Relaxed surfaces of Nd2SeSP2 (P-1)

Miller indices refer to the conventional cell with roughly a = 5.6 Å, b = 5.6 Å, c = 18.0 Å, alpha = 81.6°, beta = 99.6°, gamma = 90.0°. A slab's termination, or an adsorbate's site, needn't be the most stable one. Unless it was free, the lattice is the bulk crystal's, which may come from another functional.

A (001) slab (8 Nd, 8 P, 4 S and 4 Se atoms), relaxed in r2SCAN with the first 8 atoms held:
24
Lattice="5.6075 0 0 0.0001 5.6115 0 0 0 30.8537" pbc="T T F"
Nd 1.254 0.234 13.44
Nd 4.062 3.04 13.645
Se 4.057 0.219 14.323
Se 1.26 3.032 14.445
S 1.261 0.223 16.611
S 4.072 3.021 16.635
Nd 4.09 0.216 17.317
Nd 1.282 3.024 17.501
Se 1.257 0.086 7.704
Se 4.061 2.879 7.662
Nd 1.257 2.891 8.568
Nd 4.06 0.074 8.806
P 0.121 4.036 11.049
P 2.394 4.036 11.048
P 2.923 1.864 11.157
P 5.199 1.864 11.157
P 2.9 1.357 19.794
P 2.9 4.692 19.794
P 5.072 1.887 19.908
P 5.072 4.161 19.907
Nd 1.131 0.22 22.16
Nd 3.948 3.024 22.406
S 3.94 0.218 23.116
S 1.153 3.025 23.065

A (10-2) slab (24 Nd, 24 P, 12 S and 12 Se atoms), relaxed in r2SCAN with the first 28 atoms held:
72
Lattice="5.6075 0 0 2.6589 19.3561 0 0 0 29.9683" pbc="T T F"
Nd 4.203 3.275 12.019
Se 4.058 16.369 12.062
Nd 4.23 8.152 12.835
P 2.417 10.811 12.833
S 6.854 14.384 12.988
S 1.412 7.37 13.207
P 5.849 10.943 13.362
Nd 4.036 13.602 13.36
Se 4.208 5.385 14.134
Nd 4.064 18.479 14.177
Nd 1.402 4.659 14.468
Se 6.868 17.675 14.54
P 3.07 1.888 14.673
P 5.341 1.887 14.673
P 5.849 11.915 15.415
Nd 1.431 9.186 15.452
S 4.057 15.608 15.521
S 4.209 8.544 15.748
Nd 6.835 14.966 15.817
P 2.417 12.237 15.854
P 2.537 2.908 16.596
P 5.874 2.909 16.595
Se 1.398 6.477 16.728
Nd 4.205 0.137 16.8
Nd 4.202 5.673 17.092
Se 4.058 18.767 17.135
Nd 4.23 10.55 17.908
P 2.417 13.209 17.907
S 6.856 11.823 7.96
S 1.391 4.968 8.072
Nd 4.211 5.782 8.094
P 2.608 8.373 8.091
P 6.092 8.484 8.427
Nd 3.959 10.959 8.48
Se 4.19 2.957 8.949
Se 6.867 15.345 9.154
Nd 1.386 2.278 9.291
Nd 4.063 16.029 9.3
P 5.729 18.812 9.575
P 7.992 18.815 9.573
S 4.059 13.224 10.344
P 5.879 9.429 10.44
Nd 1.478 6.703 10.464
Nd 6.857 12.647 10.599
S 4.249 6.08 10.799
P 2.399 9.843 10.814
P 0.268 0.485 11.47
P 2.529 0.484 11.47
Se 1.403 3.971 11.636
Nd 6.863 17.088 11.68
S 6.838 16.794 18.04
S 1.421 9.805 18.316
P 5.84 13.246 18.28
Nd 4.014 15.953 18.393
Se 4.215 7.821 19.135
Nd 1.397 1.494 19.432
Nd 1.409 7.151 19.553
Se 4.198 0.746 19.815
P 3.068 4.407 19.772
P 5.347 4.405 19.774
P 5.761 14.345 20.201
Nd 7.058 11.55 20.511
S 4.019 17.745 20.61
Nd 6.801 17.221 20.715
S 4.234 10.941 20.792
P 2.091 14.445 21.03
P 2.539 5.475 21.662
P 5.881 5.476 21.662
Nd 4.204 2.821 21.919
Nd 4.221 8.347 21.889
Se 1.419 9.031 22.221
Se 1.401 1.888 22.34

A (101) slab (24 Nd, 24 P, 12 S and 12 Se atoms), relaxed in r2SCAN with the first 28 atoms held:
72
Lattice="5.6075 0 0 2.6593 19.4826 0 0 0 29.9561" pbc="T T F"
Nd 4.064 11.178 12.115
P 5.849 3.646 12.8
Nd 4.036 6.304 12.836
S 1.412 0.067 12.912
S 1.246 7.083 13.215
Nd 4.23 0.846 13.291
P 2.417 3.504 13.327
Nd 6.862 15.455 14.012
Se 4.058 9.046 14.187
Se 4.057 16.242 14.413
Nd 6.864 9.761 14.545
P 2.392 12.515 14.585
P 5.729 12.516 14.585
P 2.417 2.507 15.367
Nd 1.228 5.237 15.435
S 6.869 18.298 15.416
Nd 4.09 18.93 15.732
P 5.849 2.177 15.801
S 4.057 5.868 15.752
P 2.925 11.651 16.583
P 5.196 11.651 16.583
Nd 4.061 14.406 16.622
Se 1.261 7.925 16.754
Se 6.867 15.121 16.981
Nd 4.064 8.711 17.156
P 0.242 1.18 17.841
Nd 4.036 3.838 17.877
S 4.071 17.083 17.953
S 1.397 2.681 7.922
P 5.679 6.147 8.091
Nd 4.062 8.724 8.124
S 6.879 9.545 8.069
Nd 4.306 3.573 8.44
P 2.201 6.036 8.431
Se 4.078 11.532 9.045
Se 4.062 18.602 9.051
Nd 6.865 18.037 9.224
Nd 6.881 12.171 9.33
P 2.368 15.01 9.549
P 5.763 15.008 9.55
S 4.206 1.279 10.284
P 2.389 5.052 10.435
Nd 1.188 7.786 10.478
Nd 1.407 1.866 10.554
P 5.858 4.657 10.793
S 4.024 8.402 10.833
P 2.938 14.15 11.51
P 5.191 14.153 11.513
Nd 4.063 16.891 11.531
Se 6.864 10.523 11.675
Se 6.868 17.61 11.985
P 2.426 1.132 18.214
S 1.237 4.591 18.295
Nd 6.902 17.914 18.294
Se 4.049 6.537 19.142
Nd 6.866 13.033 19.248
Nd 1.247 7.223 19.631
P 2.389 9.953 19.665
P 5.724 9.955 19.663
Se 4.065 13.74 19.654
P 2.504 0.016 20.13
Nd 1.21 2.791 20.45
S 6.898 16.092 20.476
Nd 4.112 16.608 20.609
S 4.032 3.374 20.763
P 3.221 19.385 20.949
P 2.932 8.988 21.606
P 5.177 8.987 21.603
Nd 4.059 11.664 21.735
Nd 4.046 5.933 21.875
Se 1.24 5.339 22.183
Se 6.862 12.602 22.159
